Computed properties of CaHgGeSe3 (P-6)

The formula and the starting structure were drawn at random, so another structure may well be more stable.

We optimised the atoms and lattice with plane-wave PBE in VASP, keeping the symmetry. We then ran G0W0@PBE (VASP) on the result. For comparison we relaxed it with the machine-learned potential MACE-MPA-0.

Computing times, on virtual CPUs of a shared server
Method | k-points | One run
PBE (VASP) | 4×4×6 | not given
TASK (GPAW) | 4×4×6 | 2.3 min on 2 CPUs
HSE06 (VASP) | 2×2×3 | not given
G0W0@PBE (VASP) | 2×2×3 | not given
MACE-MPA-0 | n/a | under 1 s on 1 CPU
One run is the wall time to compute the 6-atom cell from scratch, at fixed geometry with those k-points, plus any analysis of its bands, orbitals and charges, which differs between methods.

The G0W0@PBE k-mesh misses a band edge, which was reached by a step of 0.47 eV along the PBE bands. Spin-orbit coupling is left out of the properties listed below, though the crystal holds Hg. In PBE, the valence edge lies off the points of symmetry and was only roughly located, which at times puts the hole mass 10% or more off.

Property | Method and value
Band gap (eV) | PBE gives 0.67, G0W0@PBE gives 1.53
Formation energy (eV/atom) | PBE gives −0.580, MACE-MPA-0 gives −0.594
Volume per atom (Å³) | PBE gives 32.61, MACE-MPA-0 gives 32.92
Bulk modulus (GPa) | MACE-MPA-0 gives 21
Harmonic-mean electron mass (m_e) | PBE gives 1.538
Harmonic-mean hole mass (m_e) | PBE gives 0.91

In PBE the gap is indirect; the valence edge is mainly Se p and Hg s; the conduction edge is mainly Ge p and Se p. In GPAW, PBE gives a harmonic-mean electron mass of 1.667 m_e. PBEsol in the program GPAW disagrees on the volume per atom, giving 29.76 Å³.

At 0 K, PBE finds no imaginary vibration at the zone centre, though MACE-MPA-0 finds a vibration that is very soft or unstable.

{"space_group": "P-6 (No. 174)", "abc_angstrom": [7.135, 7.135, 4.439], "angles": [90, 90, 120], "sites": [["Ca", "1b", 0, 0, 0.5], ["Ge", "1e", 0.6667, 0.3333, 0], ["Se", "3j", 0.3119, 0.053, 0], ["Hg", "1d", 0.3333, 0.6667, 0.5]]}

Ca has 6 Se at 3.03 Å; Hg has 6 Se at 3.60 Å; Ge has 3 Se at 2.31 Å.